Relaxed crystal structures

Sc3Sn2N2 (R-3m), relaxed in r2SCAN:
{"group": "R-3m", "cell": {"a": 3.285, "c": 36.89}, "sites": [["Sc", "3a", 0, 0, 0], ["Sc", "6c", 0, 0, 0.3994], ["N", "6c", 0, 0, 0.2973], ["Sn", "6c", 0, 0, 0.1319]]}

ScHf2In2N2 (R-3m), relaxed in r2SCAN:
{"group": "R-3m", "cell": {"a": 3.266, "c": 37.138}, "sites": [["Sc", "3a", 0, 0, 0], ["Hf", "6c", 0, 0, 0.3994], ["N", "6c", 0, 0, 0.2972], ["In", "6c", 0, 0, 0.1323]]}

ScHf2In2N2 (P-3m1), no spin, relaxed in r2SCAN:
{"group": "P-3m1", "cell": {"a": 3.262, "c": 12.56}, "sites": [["Sc", "1a", 0, 0, 0], ["Hf", "2d", "1/3", "2/3", 0.1966], ["N", "2d", "1/3", "2/3", 0.8938], ["In", "2c", 0, 0, 0.3889]]}

ScHf2Tl2N2 (P-3m1), relaxed in r2SCAN:
{"group": "P-3m1", "cell": {"a": 3.29, "c": 12.587}, "sites": [["Sc", "1a", 0, 0, 0], ["Hf", "2d", "1/3", "2/3", 0.1938], ["N", "2d", "1/3", "2/3", 0.8937], ["Tl", "2c", 0, 0, 0.3869]]}

Ca2Hf2N3 (R-3m), relaxed in r2SCAN:
{"group": "R-3m", "cell": {"a": 3.287, "c": 34.187}, "sites": [["Ca", "6c", 0, 0, 0.1162], ["Hf", "6c", 0, 0, 0.3709], ["N", "3a", 0, 0, 0], ["N", "6c", 0, 0, 0.2601]]}

Hg3ScHf5N5 (P3m1), relaxed in r2SCAN:
{"group": "P3m1", "cell": {"a": 3.211, "c": 22.54}, "sites": [["N", "1a", 0, 0, 0], ["Sc", "1b", "1/3", "2/3", 0.0577], ["N", "1c", "2/3", "1/3", 0.1171], ["Hf", "1a", 0, 0, 0.1743], ["N", "1b", "1/3", "2/3", 0.23], ["Hf", "1c", "2/3", "1/3", 0.2868], ["Hg", "1a", 0, 0, 0.3922], ["Hg", "1b", "1/3", "2/3", 0.5005], ["Hg", "1a", 0, 0, 0.6096], ["Hf", "1b", "1/3", "2/3", 0.7145], ["N", "1c", "2/3", "1/3", 0.7703], ["Hf", "1a", 0, 0, 0.8263], ["N", "1b", "1/3", "2/3", 0.8855], ["Hf", "1c", "2/3", "1/3", 0.944]]}

Hg3ScHf5N5 (P3m1), relaxed in r2SCAN:
{"group": "P3m1", "cell": {"a": 3.205, "c": 23.304}, "sites": [["N", "1a", 0, 0, 0], ["Sc", "1b", "1/3", "2/3", 0.0556], ["N", "1c", "2/3", "1/3", 0.1134], ["Hf", "1a", 0, 0, 0.1688], ["N", "1b", "1/3", "2/3", 0.2225], ["Hf", "1c", "2/3", "1/3", 0.2781], ["Hg", "1a", 0, 0, 0.3801], ["Hg", "1a", 0, 0, 0.5008], ["Hg", "1a", 0, 0, 0.6214], ["Hf", "1b", "1/3", "2/3", 0.7232], ["N", "1c", "2/3", "1/3", 0.7775], ["Hf", "1a", 0, 0, 0.8316], ["N", "1b", "1/3", "2/3", 0.889], ["Hf", "1c", "2/3", "1/3", 0.9457]]}

Hg4Sc3Hf6N8 (P-3m1), relaxed in r2SCAN:
{"group": "P-3m1", "cell": {"a": 3.199, "c": 34.011}, "sites": [["Sc", "1a", 0, 0, 0], ["N", "2d", "1/3", "2/3", 0.0388], ["Hf", "2d", "1/3", "2/3", 0.9235], ["N", "2c", 0, 0, 0.1142], ["Sc", "2d", "1/3", "2/3", 0.1525], ["N", "2d", "1/3", "2/3", 0.8083], ["Hf", "2c", 0, 0, 0.2299], ["N", "2d", "1/3", "2/3", 0.2669], ["Hf", "2d", "1/3", "2/3", 0.6951], ["Hg", "2c", 0, 0, 0.3747], ["Hg", "2c", 0, 0, 0.4576]]}

Ti2TaHg2N2 (P-3m1), relaxed in r2SCAN:
{"group": "P-3m1", "cell": {"a": 3.085, "c": 24.982}, "sites": [["Ta", "2d", "1/3", "2/3", 0.0471], ["N", "2c", 0, 0, 0.096], ["Ti", "2d", "1/3", "2/3", 0.8539], ["N", "2d", "1/3", "2/3", 0.1952], ["Ti", "2c", 0, 0, 0.2357], ["Hg", "2d", "1/3", "2/3", 0.6717], ["Hg", "2d", "1/3", "2/3", 0.5562]]}

PbHg2Sc3Hf3N5 (P3m1), no spin, relaxed in r2SCAN:
{"group": "P3m1", "cell": {"a": 3.216, "c": 23.742}, "sites": [["N", "1a", 0, 0, 0], ["Sc", "1b", "1/3", "2/3", 0.0593], ["N", "1c", "2/3", "1/3", 0.1101], ["Sc", "1a", 0, 0, 0.1658], ["N", "1b", "1/3", "2/3", 0.2211], ["Hf", "1c", "2/3", "1/3", 0.2726], ["Hg", "1a", 0, 0, 0.3719], ["Hg", "1a", 0, 0, 0.4904], ["Pb", "1a", 0, 0, 0.6222], ["Hf", "1b", "1/3", "2/3", 0.7311], ["N", "1c", "2/3", "1/3", 0.7832], ["Sc", "1a", 0, 0, 0.8366], ["N", "1b", "1/3", "2/3", 0.8951], ["Hf", "1c", "2/3", "1/3", 0.9472]]}

Hg2Sc3Hf3SnN5 (P3m1), no spin, relaxed in r2SCAN:
{"group": "P3m1", "cell": {"a": 3.208, "c": 23.357}, "sites": [["N", "1a", 0, 0, 0], ["Sc", "1b", "1/3", "2/3", 0.0604], ["N", "1c", "2/3", "1/3", 0.112], ["Sc", "1a", 0, 0, 0.1688], ["N", "1b", "1/3", "2/3", 0.225], ["Hf", "1c", "2/3", "1/3", 0.277], ["Hg", "1a", 0, 0, 0.3787], ["Hg", "1a", 0, 0, 0.4968], ["Sn", "1a", 0, 0, 0.6214], ["Hf", "1b", "1/3", "2/3", 0.725], ["N", "1c", "2/3", "1/3", 0.7797], ["Sc", "1a", 0, 0, 0.8335], ["N", "1b", "1/3", "2/3", 0.8929], ["Hf", "1c", "2/3", "1/3", 0.9465]]}

PbHg2Sc3Hf3N5 (P3m1), relaxed in r2SCAN:
{"group": "P3m1", "cell": {"a": 3.221, "c": 23.587}, "sites": [["N", "1a", 0, 0, 0], ["Hf", "1b", "1/3", "2/3", 0.0537], ["N", "1c", "2/3", "1/3", 0.1063], ["Sc", "1a", 0, 0, 0.1651], ["N", "1b", "1/3", "2/3", 0.2187], ["Hf", "1c", "2/3", "1/3", 0.2713], ["Hg", "1a", 0, 0, 0.3713], ["Hg", "1a", 0, 0, 0.4894], ["Pb", "1a", 0, 0, 0.6177], ["Sc", "1b", "1/3", "2/3", 0.7273], ["N", "1c", "2/3", "1/3", 0.7794], ["Hf", "1a", 0, 0, 0.8332], ["N", "1b", "1/3", "2/3", 0.8883], ["Sc", "1c", "2/3", "1/3", 0.9428]]}

PbHg2Sc3Hf3N5 (P3m1), relaxed in PBEsol:
{"group": "P3m1", "cell": {"a": 3.199, "c": 23.395}, "sites": [["N", "1a", 0, 0, 0], ["Hf", "1b", "1/3", "2/3", 0.0541], ["N", "1c", "2/3", "1/3", 0.1071], ["Sc", "1a", 0, 0, 0.1652], ["N", "1b", "1/3", "2/3", 0.2196], ["Hf", "1c", "2/3", "1/3", 0.2714], ["Hg", "1a", 0, 0, 0.3722], ["Hg", "1a", 0, 0, 0.4903], ["Pb", "1a", 0, 0, 0.6173], ["Sc", "1b", "1/3", "2/3", 0.7273], ["N", "1c", "2/3", "1/3", 0.7786], ["Hf", "1a", 0, 0, 0.8333], ["N", "1b", "1/3", "2/3", 0.8886], ["Sc", "1c", "2/3", "1/3", 0.9429]]}

PbHg2Sc3Hf3N5 (P3m1), relaxed in PBEsol:
{"group": "P3m1", "cell": {"a": 3.218, "c": 22.686}, "sites": [["N", "1a", 0, 0, 0], ["Hf", "1b", "1/3", "2/3", 0.0554], ["N", "1c", "2/3", "1/3", 0.1113], ["Hf", "1a", 0, 0, 0.1694], ["N", "1b", "1/3", "2/3", 0.2259], ["Sc", "1c", "2/3", "1/3", 0.277], ["Hg", "1a", 0, 0, 0.3791], ["Hg", "1b", "1/3", "2/3", 0.4865], ["Pb", "1a", 0, 0, 0.6061], ["Sc", "1b", "1/3", "2/3", 0.7205], ["N", "1c", "2/3", "1/3", 0.7726], ["Hf", "1a", 0, 0, 0.8289], ["N", "1b", "1/3", "2/3", 0.8856], ["Sc", "1c", "2/3", "1/3", 0.9415]]}

PbHg2Sc3Hf3N5 (R3m), relaxed in PBEsol:
{"group": "R3m", "cell": {"a": 3.194, "c": 70.59}, "sites": [["N", "3a", 0, 0, 0], ["Hf", "3a", 0, 0, 0.6841], ["N", "3a", 0, 0, 0.3707], ["Hf", "3a", 0, 0, 0.7245], ["N", "3a", 0, 0, 0.0755], ["Sc", "3a", 0, 0, 0.4259], ["Hg", "3a", 0, 0, 0.7924], ["Hg", "3a", 0, 0, 0.8315], ["Pb", "3a", 0, 0, 0.8733], ["Sc", "3a", 0, 0, 0.5762], ["N", "3a", 0, 0, 0.2599], ["Hf", "3a", 0, 0, 0.9447], ["N", "3a", 0, 0, 0.6295], ["Sc", "3a", 0, 0, 0.3147]]}
